Relaxed structures: Pm-3m HoTl(100) on Fm-3m Cu(100)

4 cells of HoTl(100) on 9 of Cu(100), with [001] along [011]; the film is strained by +1.5% and +1.5% in the plane and −2.6% along its normal. The learned potential PET-MAD placed the film on the substrate, for up to three pairs of terminations. DFT then relaxed up to 6 Å on each side of the interface, with the rest of the substrate held and the rest of the film rigid, and the same atoms of each slab alone.

The interface (63 Cu, 16 Ho and 16 Tl atoms), relaxed in r2SCAN+rVV10:
95
Lattice="7.5718 0 0 0 7.5718 0 0 0 40.32" pbc="T T F"
Cu 0 2.523 7.334
Cu 2.524 2.523 7.334
Cu 5.048 2.523 7.334
Cu 0 5.047 7.334
Cu 2.524 5.047 7.334
Cu 5.048 5.047 7.334
Cu 0 7.57 7.334
Cu 2.524 7.57 7.334
Cu 5.048 7.57 7.334
Cu 1.261 1.261 9.052
Cu 3.785 1.261 9.052
Cu 6.309 1.261 9.052
Cu 1.261 3.784 9.052
Cu 3.785 3.784 9.052
Cu 6.309 3.784 9.052
Cu 1.261 6.308 9.052
Cu 3.785 6.308 9.052
Cu 6.309 6.308 9.052
Cu 0.001 0.001 10.829
Cu 2.525 0.001 10.829
Cu 5.048 0.001 10.829
Cu 0.001 2.525 10.829
Cu 2.525 2.525 10.829
Cu 5.048 2.525 10.829
Cu 0.001 5.049 10.829
Cu 2.525 5.049 10.829
Cu 5.048 5.049 10.829
Cu 1.262 1.262 12.583
Cu 3.786 1.262 12.583
Cu 6.31 1.262 12.583
Cu 1.262 3.786 12.583
Cu 3.786 3.786 12.583
Cu 6.31 3.786 12.583
Cu 1.262 6.31 12.583
Cu 3.786 6.31 12.583
Cu 6.31 6.31 12.583
Cu 2.561 2.562 14.37
Cu 5.034 2.562 14.377
Cu 7.567 2.563 14.36
Cu 2.561 5.039 14.378
Cu 5.034 5.039 14.383
Cu 7.567 5.038 14.374
Cu 2.562 7.565 14.362
Cu 5.034 7.566 14.374
Cu 7.565 7.563 14.352
Cu 1.294 1.293 16.001
Cu 6.288 1.3 16.054
Cu 1.302 6.29 16.069
Cu 6.279 6.282 16.118
Cu 3.808 1.306 16.157
Cu 1.308 3.814 16.155
Cu 6.278 3.815 16.207
Cu 3.809 6.281 16.225
Cu 3.815 3.823 16.329
Cu 0.027 0.035 17.636
Cu 2.469 0.048 17.794
Cu 0.038 2.476 17.767
Cu 5.121 0.046 17.887
Cu 2.469 2.477 17.937
Cu 0.037 5.116 17.887
Cu 5.129 2.486 18.063
Cu 2.479 5.125 18.097
Cu 5.126 5.123 18.253
Ho 3.583 3.528 20.196
Ho 7.275 3.544 20.171
Ho 3.607 7.2 20.171
Ho 7.344 7.272 20.165
Tl 1.688 1.622 21.936
Tl 5.455 1.611 21.986
Tl 1.674 5.393 21.998
Tl 5.467 5.402 22.055
Ho 3.583 3.518 23.921
Ho 7.38 3.501 23.904
Ho 3.564 7.318 23.905
Ho 7.362 7.302 23.909
Tl 1.688 1.626 25.808
Tl 5.474 1.626 25.808
Tl 1.688 5.412 25.808
Tl 5.474 5.412 25.808
Ho 3.581 3.519 27.625
Ho 7.367 3.519 27.625
Ho 3.581 7.305 27.625
Ho 7.367 7.305 27.625
Tl 1.695 1.629 29.525
Tl 5.481 1.629 29.525
Tl 1.695 5.415 29.525
Tl 5.481 5.415 29.525
Ho 3.581 3.518 31.349
Ho 7.367 3.518 31.349
Ho 3.581 7.304 31.349
Ho 7.367 7.304 31.349
Tl 1.689 1.622 33.04
Tl 5.475 1.622 33.04
Tl 1.689 5.408 33.04
Tl 5.475 5.408 33.04

The strained slab of Pm-3m HoTl(100) alone (16 Ho and 16 Tl atoms), relaxed in r2SCAN+rVV10:
32
Lattice="7.5718 0 0 0 7.5718 0 0 0 25.92" pbc="T T F"
Ho 3.647 3.596 6.67
Ho 7.433 3.596 6.67
Ho 3.647 7.382 6.67
Ho 7.433 7.382 6.67
Tl 1.755 1.704 8.306
Tl 5.541 1.704 8.306
Tl 1.755 5.49 8.306
Tl 5.541 5.49 8.306
Ho 3.648 3.597 10.238
Ho 7.434 3.597 10.238
Ho 3.648 7.383 10.238
Ho 7.434 7.383 10.238
Tl 1.756 1.704 12.096
Tl 5.542 1.704 12.096
Tl 1.756 5.49 12.096
Tl 5.542 5.49 12.096
Ho 3.649 3.597 13.913
Ho 7.435 3.597 13.913
Ho 3.649 7.383 13.913
Ho 7.435 7.383 13.913
Tl 1.763 1.708 15.812
Tl 5.549 1.708 15.812
Tl 1.763 5.494 15.812
Tl 5.549 5.494 15.812
Ho 3.649 3.597 17.636
Ho 7.435 3.597 17.636
Ho 3.649 7.383 17.636
Ho 7.435 7.383 17.636
Tl 1.757 1.7 19.327
Tl 5.543 1.7 19.327
Tl 1.757 5.486 19.327
Tl 5.543 5.486 19.327

The interface (63 Cu, 16 Ho and 16 Tl atoms), relaxed in r2SCAN+rVV10:
95
Lattice="7.5718 0 0 0 7.5718 0 0 0 38.4" pbc="T T F"
Cu 0 2.523 6.502
Cu 2.524 2.523 6.502
Cu 5.048 2.523 6.502
Cu 0 5.047 6.502
Cu 2.524 5.047 6.502
Cu 5.048 5.047 6.502
Cu 0 7.57 6.502
Cu 2.524 7.57 6.502
Cu 5.048 7.57 6.502
Cu 1.261 1.261 8.22
Cu 3.785 1.261 8.22
Cu 6.309 1.261 8.22
Cu 1.261 3.784 8.22
Cu 3.785 3.784 8.22
Cu 6.309 3.784 8.22
Cu 1.261 6.308 8.22
Cu 3.785 6.308 8.22
Cu 6.309 6.308 8.22
Cu 0.001 0.001 9.998
Cu 2.525 0.001 9.998
Cu 5.048 0.001 9.998
Cu 0.001 2.525 9.998
Cu 2.525 2.525 9.998
Cu 5.048 2.525 9.998
Cu 0.001 5.049 9.998
Cu 2.525 5.049 9.998
Cu 5.048 5.049 9.998
Cu 1.262 1.262 11.752
Cu 3.786 1.262 11.752
Cu 6.31 1.262 11.752
Cu 1.262 3.786 11.752
Cu 3.786 3.786 11.752
Cu 6.31 3.786 11.752
Cu 1.262 6.31 11.752
Cu 3.786 6.31 11.752
Cu 6.31 6.31 11.752
Cu 2.531 0.007 13.539
Cu 5.048 0.007 13.527
Cu 7.565 0.007 13.539
Cu 2.531 2.524 13.527
Cu 5.048 2.524 13.53
Cu 7.564 2.524 13.527
Cu 2.531 5.041 13.539
Cu 5.048 5.04 13.527
Cu 7.565 5.041 13.539
Cu 1.262 1.285 15.292
Cu 3.801 1.277 15.33
Cu 6.295 1.277 15.33
Cu 1.262 3.762 15.292
Cu 3.801 3.771 15.33
Cu 6.295 3.771 15.33
Cu 1.262 6.31 15.258
Cu 3.81 6.31 15.292
Cu 6.286 6.31 15.293
Cu 0.033 5.08 17.02
Cu 2.491 5.08 17.02
Cu 0.033 7.539 17.02
Cu 2.491 7.539 17.019
Cu 0.018 2.524 17.106
Cu 2.506 2.524 17.105
Cu 5.048 5.066 17.106
Cu 5.048 7.554 17.106
Cu 5.048 2.524 17.168
Tl 3.458 0.935 19.254
Tl 6.636 0.935 19.254
Tl 3.458 4.113 19.254
Tl 6.636 4.113 19.254
Ho 1.261 6.31 19.494
Ho 1.26 2.525 20.975
Ho 5.046 6.31 20.976
Ho 5.046 2.524 21.423
Tl 3.038 0.515 22.914
Tl 7.055 0.515 22.914
Tl 3.038 4.531 22.914
Tl 7.055 4.531 22.914
Ho 1.261 2.523 24.799
Ho 5.046 2.523 24.799
Ho 1.261 6.309 24.799
Ho 5.046 6.309 24.799
Tl 3.154 0.63 26.616
Tl 6.939 0.63 26.616
Tl 3.154 4.416 26.616
Tl 6.939 4.416 26.616
Ho 1.257 2.522 28.463
Ho 5.043 2.522 28.463
Ho 1.257 6.308 28.463
Ho 5.043 6.308 28.463
Tl 3.151 0.628 30.436
Tl 6.937 0.628 30.436
Tl 3.151 4.414 30.436
Tl 6.937 4.414 30.436
Ho 1.252 2.515 32.114
Ho 5.038 2.515 32.114
Ho 1.252 6.301 32.114
Ho 5.038 6.301 32.114

The strained slab of Pm-3m HoTl(100) alone (16 Ho and 16 Tl atoms), relaxed in r2SCAN+rVV10:
32
Lattice="7.5718 0 0 0 7.5718 0 0 0 25.92" pbc="T T F"
Tl 3.225 0.568 6.55
Tl 6.872 0.568 6.553
Tl 3.223 4.477 6.551
Tl 6.872 4.477 6.552
Ho 1.26 2.523 8.1
Ho 5.046 2.523 8.221
Ho 1.262 6.309 8.204
Ho 5.046 6.308 8.355
Tl 3.122 0.659 10.129
Tl 6.973 0.659 10.128
Tl 3.122 4.388 10.13
Tl 6.974 4.389 10.129
Ho 1.26 2.522 12.028
Ho 5.046 2.522 12.028
Ho 1.26 6.308 12.028
Ho 5.046 6.308 12.028
Tl 3.153 0.629 13.845
Tl 6.939 0.629 13.845
Tl 3.153 4.415 13.845
Tl 6.939 4.415 13.845
Ho 1.257 2.521 15.692
Ho 5.043 2.521 15.692
Ho 1.257 6.307 15.692
Ho 5.043 6.307 15.692
Tl 3.151 0.627 17.664
Tl 6.937 0.627 17.664
Tl 3.151 4.413 17.664
Tl 6.937 4.413 17.664
Ho 1.252 2.514 19.342
Ho 5.038 2.514 19.342
Ho 1.252 6.3 19.342
Ho 5.038 6.3 19.342
